Mg2CuInSe4 (P1)

This crystal was modelled from Mg2CuInSe4 (Cm; itself a constructed crystal) by rearranging the Mg and In atoms into a pattern of space group P1.

Method
VASP relaxed the cell in r2SCAN, with PBE PAW potentials (Mg, Cu, Se, In_d), a 500 eV cutoff, Gaussian smearing of 0.02 eV. That geometry also served for the hybrid HSE06 (VASP). A copy was also relaxed with PBEsol (VASP).

Computing times, on virtual CPUs of a shared Intel Xeon server
Method | k-points | One run
r2SCAN (VASP) | 4×4×4 | not given
r2SCAN (GPAW) | 4×4×4 | 45 min on 8 CPUs
PBEsol (VASP) | 4×4×4 | not given
TASK (GPAW) | 4×4×4 | 33 min on 8 CPUs
HSE06 (VASP) | 3×3×2 | not given
One run is the wall time to compute the 16-atom cell from scratch, at fixed geometry with those k-points, plus any analysis of its bands, orbitals and charges, which differs between methods.

Structure
The crystal is triclinic (P1). Its primitive cell in extended XYZ format, in Å:
16
Lattice="-4.3256 2.0906 -6.3607 -7.7001 -2.0738 -0.0217 -3.383 4.1621 6.3329" pbc="T T T"
Mg -9.628 2.125 -3.854
Mg -3.507 2.126 -0.644
Mg -13.495 2.066 -3.268
Mg -9.157 4.203 3.129
In -5.284 4.132 2.518
In -11.183 4.13 -0.742
Cu -11.865 0.044 -6.293
Cu -7.556 2.059 -0.059
Se -9.716 2.067 -1.269
Se -5.388 4.19 5.164
Se -7.459 0.033 1.25
Se -7.474 4.145 1.2
Se -11.508 4.198 1.901
Se -3.803 2.064 1.919
Se -5.771 2.095 -1.745
Se -9.221 2.088 4.594

Properties
Property | Method and value
Band gap (eV) | r2SCAN gives 0.14, HSE06 gives 0.90, PBEsol gives 0.00
Formation energy (eV/atom) | r2SCAN gives −0.968, PBEsol gives −0.768
Volume per atom (Å³) | r2SCAN gives 25.44, PBEsol gives 25.15

The r2SCAN gap is so narrow that the bands may be crossed or inverted.

Stability
At 0 K, the machine-learned potential MACE-MPA-0 finds no imaginary vibration at the zone centre. In r2SCAN another ordering, of space group P1, lies 17 meV/atom lower.